Relaxed surfaces of Co5GeB2 (I4/mcm)

Miller indices refer to the conventional cell with roughly a = 5.5 Å, c = 10.2 Å. A slab's termination, or an adsorbate's site, needn't be the most stable one. Unless it was free, the lattice is the bulk crystal's, which may come from another functional.

A (001) slab (8 B, 20 Co and 4 Ge atoms), relaxed in RPBE:
32
Lattice="5.6008 0 0 0 5.6008 0 0 0 24.2589" pbc="T T F"
Ge 0 0 6.981
Co 3.792 0.896 8.301
Co 0.896 1.808 8.301
Co 4.704 3.792 8.301
Co 1.808 4.704 8.301
B 2.113 0.712 9.534
B 4.889 2.113 9.534
Co 2.8 2.8 9.507
B 0.712 3.488 9.534
B 3.488 4.889 9.534
Co 0 0 9.639
Co 3.704 0.929 10.912
Co 0.929 1.897 10.912
Co 4.672 3.704 10.912
Co 1.897 4.672 10.912
Ge 0 0 12.13
Ge 2.8 2.8 12.129
Co 1.871 0.903 13.347
Co 4.697 1.871 13.347
Co 0.903 3.73 13.347
Co 3.73 4.697 13.347
Co 2.8 2.8 14.62
B 3.513 0.688 14.725
B 0.688 2.088 14.725
B 4.913 3.513 14.725
B 2.088 4.913 14.725
Co 0 0 14.752
Co 1.904 0.992 15.958
Co 4.609 1.904 15.958
Co 0.992 3.697 15.958
Co 3.697 4.609 15.958
Ge 2.8 2.8 17.278

A (001) slab with CO2H added as an adsorbate (16 B, 1 C, 40 Co, 8 Ge, 1 H and 2 O atoms, net moment 1.4 μB), relaxed in RPBE with the first 34 atoms held:
68
Lattice="5.6008 5.6008 0 -5.6008 5.6008 0 0 0 24.2589" pbc="T T F"
Ge 0 0 5.731
Ge 0 5.601 5.731
Co 0.896 1.808 7.051
Co -0.896 3.792 7.051
Co -3.792 4.704 7.051
Co 1.808 4.704 7.051
Co -1.808 6.497 7.051
Co 3.792 6.497 7.051
Co 0.896 7.409 7.051
Co -0.896 9.393 7.051
B -0.712 2.113 8.284
Co -2.8 2.8 8.257
Co 2.8 2.8 8.257
B 0.712 3.488 8.284
B -2.113 4.889 8.284
B 3.488 4.889 8.284
B -3.488 6.313 8.284
B 2.113 6.313 8.284
B -0.712 7.713 8.284
B 0.712 9.089 8.284
Co 0 0 8.389
Co 0 5.601 8.389
Co 0.929 1.897 9.662
Co -0.929 3.704 9.662
Co -3.704 4.672 9.662
Co 1.897 4.672 9.662
Co -1.897 6.53 9.662
Co 3.704 6.53 9.662
Co 0.929 7.498 9.662
Co -0.929 9.305 9.662
Ge 0 0 10.88
Ge -2.8 2.8 10.879
Ge 2.8 2.8 10.879
Ge 0 5.601 10.88
Co -0.938 1.882 12.098
Co 0.916 3.722 12.094
Co -1.857 4.667 12.102
Co 3.738 4.681 12.129
Co -3.696 6.505 12.087
Co 1.871 6.513 12.1
Co -0.908 7.453 12.088
Co 0.908 9.319 12.119
Co 2.808 2.813 13.383
Co -5.575 5.622 13.43
Co 2.761 8.407 13.413
B -0.692 9.067 13.443
B 0.697 2.09 13.452
B -0.675 3.498 13.466
B -3.492 4.89 13.472
B 2.121 4.906 13.494
Co 0.018 5.579 13.495
B -2.073 6.262 13.459
B 3.498 6.265 13.469
B 0.691 7.694 13.507
Co -0.982 1.864 14.676
Co 0.995 3.696 14.709
Co -1.862 4.592 14.711
Co -3.689 6.566 14.664
Co 1.9 6.562 14.702
Co -0.997 7.454 14.677
Co 3.85 4.603 14.798
Co 0.93 9.386 14.787
Ge -2.769 2.771 15.986
Ge -2.817 8.341 15.987
C 4.735 4.895 16.473
O 0.312 10.081 16.628
H 3.297 5.774 17.314
O 4.185 5.455 17.578

A (001) slab with CO2H added as an adsorbate (16 B, 1 C, 40 Co, 8 Ge, 1 H and 2 O atoms, net moment 1.3 μB), relaxed in RPBE with the first 34 atoms held:
68
Lattice="5.6008 5.6008 0 -5.6008 5.6008 0 0 0 24.2589" pbc="T T F"
Ge 0 0 5.731
Ge 0 5.601 5.731
Co 0.896 1.808 7.051
Co -0.896 3.792 7.051
Co -3.792 4.704 7.051
Co 1.808 4.704 7.051
Co -1.808 6.497 7.051
Co 3.792 6.497 7.051
Co 0.896 7.409 7.051
Co -0.896 9.393 7.051
B -0.712 2.113 8.284
Co -2.8 2.8 8.257
Co 2.8 2.8 8.257
B 0.712 3.488 8.284
B -2.113 4.889 8.284
B 3.488 4.889 8.284
B -3.488 6.313 8.284
B 2.113 6.313 8.284
B -0.712 7.713 8.284
B 0.712 9.089 8.284
Co 0 0 8.389
Co 0 5.601 8.389
Co 0.929 1.897 9.662
Co -0.929 3.704 9.662
Co -3.704 4.672 9.662
Co 1.897 4.672 9.662
Co -1.897 6.53 9.662
Co 3.704 6.53 9.662
Co 0.929 7.498 9.662
Co -0.929 9.305 9.662
Ge 0 0 10.88
Ge -2.8 2.8 10.879
Ge 2.8 2.8 10.879
Ge 0 5.601 10.88
Co -0.91 1.908 12.079
Co 0.932 3.746 12.099
Co -1.857 4.695 12.094
Co 3.695 4.674 12.09
Co -3.737 6.518 12.137
Co 1.874 6.535 12.102
Co -0.9 7.483 12.094
Co 0.936 9.343 12.133
B 0.705 2.125 13.45
Co -2.801 2.816 13.409
Co 5.555 5.6 13.415
Co -2.806 8.362 13.405
B -0.67 3.53 13.466
B -3.466 4.943 13.469
B 2.082 4.934 13.463
Co 0.021 5.616 13.488
B -2.111 6.299 13.494
B 3.51 6.314 13.454
B 0.701 7.737 13.505
B -0.672 9.104 13.47
Co -0.929 1.89 14.661
Co 1.008 3.736 14.715
Co -1.853 4.633 14.693
Co 3.687 4.626 14.666
Co 1.901 6.598 14.719
Co -0.959 7.479 14.683
Co -3.891 6.545 14.842
Co 1.01 9.435 14.782
Ge -2.688 2.773 15.985
Ge -2.735 8.392 15.969
C -4.739 5.907 16.461
O 0.557 10.288 16.584
H 0.767 1.973 17.341
O 0.551 1.045 17.558

A (001) slab with CO2H added as an adsorbate (16 B, 1 C, 40 Co, 8 Ge, 1 H and 2 O atoms, net moment 0.5 μB), relaxed in RPBE with the first 34 atoms held:
68
Lattice="5.6008 5.6008 0 -5.6008 5.6008 0 0 0 24.2589" pbc="T T F"
Ge 0 0 5.731
Ge 0 5.601 5.731
Co 0.896 1.808 7.051
Co -0.896 3.792 7.051
Co -3.792 4.704 7.051
Co 1.808 4.704 7.051
Co -1.808 6.497 7.051
Co 3.792 6.497 7.051
Co 0.896 7.409 7.051
Co -0.896 9.393 7.051
B -0.712 2.113 8.284
Co -2.8 2.8 8.257
Co 2.8 2.8 8.257
B 0.712 3.488 8.284
B -2.113 4.889 8.284
B 3.488 4.889 8.284
B -3.488 6.313 8.284
B 2.113 6.313 8.284
B -0.712 7.713 8.284
B 0.712 9.089 8.284
Co 0 0 8.389
Co 0 5.601 8.389
Co 0.929 1.897 9.662
Co -0.929 3.704 9.662
Co -3.704 4.672 9.662
Co 1.897 4.672 9.662
Co -1.897 6.53 9.662
Co 3.704 6.53 9.662
Co 0.929 7.498 9.662
Co -0.929 9.305 9.662
Ge 0 0 10.88
Ge -2.8 2.8 10.879
Ge 2.8 2.8 10.879
Ge 0 5.601 10.88
Co -0.912 1.868 12.093
Co 0.905 3.721 12.092
Co -1.871 4.688 12.092
Co 3.736 4.698 12.132
Co -3.729 6.526 12.098
Co 1.874 6.496 12.093
Co -0.907 7.463 12.089
Co 0.888 9.326 12.093
Co 2.81 2.828 13.379
B -2.096 6.274 13.447
Co 2.79 8.402 13.36
Co -0.001 0.004 13.488
B 0.688 2.087 13.462
B -0.689 3.517 13.464
B -3.517 4.911 13.464
B 2.113 4.911 13.51
Co 0.001 5.58 13.499
B 3.504 6.279 13.486
B 0.675 7.678 13.475
B -0.703 9.097 13.488
Co -0.995 1.92 14.692
Co 0.999 3.682 14.714
Co -1.912 4.601 14.704
Co -3.694 6.583 14.68
Co 1.894 6.599 14.682
Co -1.02 7.46 14.69
Co 0.977 9.299 14.685
Co 3.751 4.599 14.851
Ge -2.844 8.299 16.039
Ge 2.765 8.399 16.008
O 4.246 5.103 16.782
C 3.928 4.472 17.824
O 3.252 3.377 17.894
H 4.255 4.88 18.799

A (001) slab with CO2H added as an adsorbate (16 B, 1 C, 40 Co, 8 Ge, 1 H and 2 O atoms, net moment 0.7 μB), relaxed in RPBE with the first 34 atoms held:
68
Lattice="5.6008 5.6008 0 -5.6008 5.6008 0 0 0 24.2589" pbc="T T F"
Ge 0 0 5.731
Ge 0 5.601 5.731
Co 0.896 1.808 7.051
Co -0.896 3.792 7.051
Co -3.792 4.704 7.051
Co 1.808 4.704 7.051
Co -1.808 6.497 7.051
Co 3.792 6.497 7.051
Co 0.896 7.409 7.051
Co -0.896 9.393 7.051
B -0.712 2.113 8.284
Co -2.8 2.8 8.257
Co 2.8 2.8 8.257
B 0.712 3.488 8.284
B -2.113 4.889 8.284
B 3.488 4.889 8.284
B -3.488 6.313 8.284
B 2.113 6.313 8.284
B -0.712 7.713 8.284
B 0.712 9.089 8.284
Co 0 0 8.389
Co 0 5.601 8.389
Co 0.929 1.897 9.662
Co -0.929 3.704 9.662
Co -3.704 4.672 9.662
Co 1.897 4.672 9.662
Co -1.897 6.53 9.662
Co 3.704 6.53 9.662
Co 0.929 7.498 9.662
Co -0.929 9.305 9.662
Ge 0 0 10.88
Ge -2.8 2.8 10.879
Ge 2.8 2.8 10.879
Ge 0 5.601 10.88
Co -0.906 1.878 12.134
Co 0.906 3.734 12.099
Co -1.875 4.689 12.097
Co 3.7 4.698 12.08
Co -3.734 6.525 12.131
Co 1.859 6.529 12.091
Co -0.931 7.468 12.093
Co 0.926 9.316 12.085
Co -2.774 2.798 13.405
Co 2.789 2.79 13.401
B 0.673 7.689 13.438
B -0.722 9.11 13.425
Co -0.002 11.19 13.44
B 0.688 2.109 13.494
B -0.683 3.488 13.505
B -3.499 4.916 13.458
B 2.074 4.931 13.454
Co -0.014 5.614 13.486
B -2.11 6.291 13.496
B 3.486 6.32 13.457
Co 3.709 4.667 14.647
Co 0.935 9.305 14.646
Co 0.994 3.751 14.696
Co -1.88 4.618 14.693
Co 1.855 6.606 14.701
Co -0.981 7.513 14.709
Co -0.958 1.81 14.803
Co -3.759 6.569 14.789
Ge 2.852 2.924 15.988
Ge 2.706 8.46 15.978
O -0.677 1.281 16.747
O -4.162 6.033 16.701
C 0.334 0.714 17.26
H 0.241 0.428 18.326
